Relaxed surfaces of Pd4Si (Cmmm)

Miller indices refer to the conventional cell with roughly a = 4.0 Å, b = 9.9 Å, c = 3.9 Å. A slab's termination, or an adsorbate's site, needn't be the most stable one. Unless it was free, the lattice is the bulk crystal's, which may come from another functional.

A (010) slab with O added as an adsorbate (1 O, 32 Pd and 8 Si atoms), relaxed in RPBE with the first 20 atoms held:
41
Lattice="0 8.092 0 -7.8921 -4.046 0 0 0 22.1531" pbc="T T F"
Pd -3.946 -2.023 5.925
Pd -5.919 0 5.924
Pd -1.973 0 5.924
Pd -3.946 2.023 5.925
Pd 0 2.023 5.925
Pd -5.919 4.046 5.924
Pd -1.973 4.046 5.924
Pd 0 6.069 5.925
Si -3.946 0 7.319
Si 0 0 7.319
Si -3.946 4.046 7.319
Si 0 4.046 7.319
Pd -3.946 -2.023 8.75
Pd -5.919 0 8.795
Pd -1.973 0 8.795
Pd -3.946 2.023 8.75
Pd 0 2.023 8.75
Pd -5.919 4.046 8.795
Pd -1.973 4.046 8.795
Pd 0 6.069 8.75
Pd -5.855 -2.023 10.739
Pd -2.037 6.069 10.739
Pd 0 0 10.805
Pd 0 4.046 10.805
Pd -5.854 2.023 10.971
Pd -2.038 2.023 10.971
Pd -3.946 -0.03 11.173
Pd -3.946 4.076 11.173
Si -7.88 2.023 12.248
Si -0.012 2.023 12.248
Si -3.946 -2.023 12.546
Si -3.946 2.023 12.565
Pd -6.257 -0.501 12.988
Pd -1.635 -0.501 12.988
Pd -6.257 4.547 12.988
Pd -1.635 4.547 12.988
Pd -6.292 2.023 13.944
Pd -1.6 2.023 13.944
O -3.946 -2.023 14.191
Pd -3.946 0.449 14.271
Pd -3.946 3.597 14.271

A (010) slab (32 Pd and 8 Si atoms), relaxed in RPBE with the first 20 atoms held:
40
Lattice="0 8.092 0 -7.8921 -4.046 0 0 0 22.1531" pbc="T T F"
Pd -3.946 -2.023 5.925
Pd -5.919 0 5.924
Pd -1.973 0 5.924
Pd -3.946 2.023 5.925
Pd 0 2.023 5.925
Pd -5.919 4.046 5.924
Pd -1.973 4.046 5.924
Pd 0 6.069 5.925
Si -3.946 0 7.319
Si 0 0 7.319
Si -3.946 4.046 7.319
Si 0 4.046 7.319
Pd -3.946 -2.023 8.75
Pd -5.919 0 8.795
Pd -1.973 0 8.795
Pd -3.946 2.023 8.75
Pd 0 2.023 8.75
Pd -5.919 4.046 8.795
Pd -1.973 4.046 8.795
Pd 0 6.069 8.75
Pd 0 0 10.789
Pd 0 4.046 10.789
Pd -5.899 -2.023 10.863
Pd -5.898 2.023 10.892
Pd -1.994 2.023 10.892
Pd -1.993 6.069 10.863
Pd -3.946 0.024 10.995
Pd -3.946 4.022 10.995
Si -3.946 -2.023 12.35
Si -7.622 2.023 12.466
Si -3.946 2.023 12.453
Si -0.27 2.023 12.466
Pd -6.53 -0.477 13.128
Pd -1.362 -0.477 13.128
Pd -6.53 4.523 13.128
Pd -1.362 4.523 13.128
Pd -3.946 -0.193 13.865
Pd -3.946 4.239 13.865
Pd -5.74 2.023 13.988
Pd -2.152 2.023 13.988

A (110) slab (12 Pd and 3 Si atoms), relaxed in RPBE:
15
Lattice="3.946 0 0 0 5.3837 0 0 0 24.4582" pbc="T T F"
Pd 0 4.826 7.247
Pd 1.973 2.842 7.987
Si 0 1.499 8.478
Pd 1.973 0.178 9.04
Pd 0 3.593 9.839
Pd 0 0.955 10.889
Pd 1.973 4.384 11.702
Si 0 3.041 12.229
Pd 1.973 1.697 12.756
Pd 0 5.126 13.569
Pd 0 2.489 14.619
Pd 1.973 0.519 15.418
Si 0 4.583 15.98
Pd 1.973 3.24 16.471
Pd 0 1.256 17.211

A (110) slab with O added as an adsorbate (1 O, 24 Pd and 6 Si atoms), relaxed in RPBE with the first 16 atoms held:
31
Lattice="3.946 5.3837 0 -3.946 5.3837 0 0 0 24.4582" pbc="T T F"
Pd 0 4.826 5.997
Pd 0 10.209 5.997
Pd -1.973 2.842 6.737
Pd 1.973 2.842 6.737
Si 0 1.499 7.228
Si 0 6.883 7.228
Pd -1.973 5.562 7.79
Pd 1.973 5.562 7.79
Pd 0 3.593 8.589
Pd 0 8.976 8.589
Pd 0 0.955 9.639
Pd 0 6.339 9.639
Pd -1.973 4.384 10.452
Pd 1.973 4.384 10.452
Si 0 3.041 10.979
Si 0 8.424 10.979
Pd -1.972 7.068 11.493
Pd 1.971 7.069 11.493
Pd -0.001 5.09 12.343
Pd -0.002 10.523 12.337
Pd -0.002 7.861 13.321
Pd -0.001 2.489 13.369
Pd -1.896 5.878 14.194
Pd 1.893 5.879 14.195
Si -0.001 10.041 14.723
Si -0.002 4.529 14.987
Pd -2.142 3.222 15.188
Pd 2.14 3.223 15.19
Pd -0.001 1.311 15.901
Pd -0.001 6.677 16.046
O 0.005 3.591 16.375

A (131) slab (16 Pd and 4 Si atoms), relaxed in RPBE:
20
Lattice="5.6517 0 0 1.3069 6.5458 0 0 0 21.0486" pbc="T T F"
Pd 2.901 4.833 7.211
Pd 5.747 4.864 7.164
Pd 3.022 0.931 7.399
Si 1.509 2.893 7.379
Pd 0.212 0.84 7.484
Pd 2.89 3.019 9.343
Pd 5.696 3.082 9.29
Si 4.372 1.042 9.44
Pd 1.438 5.572 9.628
Pd 4.261 5.619 9.552
Pd 5.804 1.264 11.421
Pd 2.98 1.217 11.496
Si 2.869 5.794 11.608
Pd 4.351 3.817 11.706
Pd 1.545 3.754 11.759
Pd 4.219 5.905 13.65
Pd 1.377 5.996 13.565
Si 5.732 3.943 13.67
Pd 4.341 2.003 13.837
Pd 1.495 1.972 13.885

A (131) slab with O added as an adsorbate (1 O, 32 Pd and 8 Si atoms), relaxed in RPBE with the first 20 atoms held:
41
Lattice="-4.3448 6.5458 0 -6.9585 -6.5458 0 0 0 21.0486" pbc="T T F"
Pd -6.863 -1.682 5.914
Pd -5.557 4.864 5.914
Pd -9.71 -1.713 5.961
Pd -4.058 -1.713 5.961
Si -5.449 -3.653 6.129
Pd -8.281 0.931 6.149
Pd -2.629 0.931 6.149
Si -4.142 2.893 6.129
Pd -6.746 -5.706 6.234
Pd -5.439 0.84 6.234
Pd -6.914 -3.464 8.04
Pd -5.607 3.082 8.04
Pd -4.068 -3.527 8.093
Pd -2.761 3.019 8.093
Si -6.931 1.042 8.19
Si -1.279 1.042 8.19
Pd -8.349 -0.927 8.302
Pd -2.698 -0.927 8.302
Pd -5.521 -0.974 8.378
Pd -4.214 5.572 8.378
Pd -6.819 -5.302 10.181
Pd -8.333 1.237 10.197
Pd -2.687 1.204 10.228
Pd -5.494 1.28 10.151
Si -9.727 -0.76 10.359
Si -4.101 -0.758 10.362
Pd -6.957 3.829 10.428
Pd -8.238 -2.747 10.538
Pd -4.092 3.753 10.482
Pd -5.428 -2.799 10.572
Pd -8.365 -0.535 12.32
Pd -5.527 -0.458 12.259
Pd -4.244 5.921 12.346
Pd -2.717 -0.676 12.403
Si -5.559 3.933 12.393
Pd -5.446 -4.71 12.614
Si -6.854 -2.846 12.559
Pd -1.326 1.831 12.584
Pd -6.962 2.047 12.557
Pd -4.141 2.002 12.625
O -6.927 -1.69 13.701
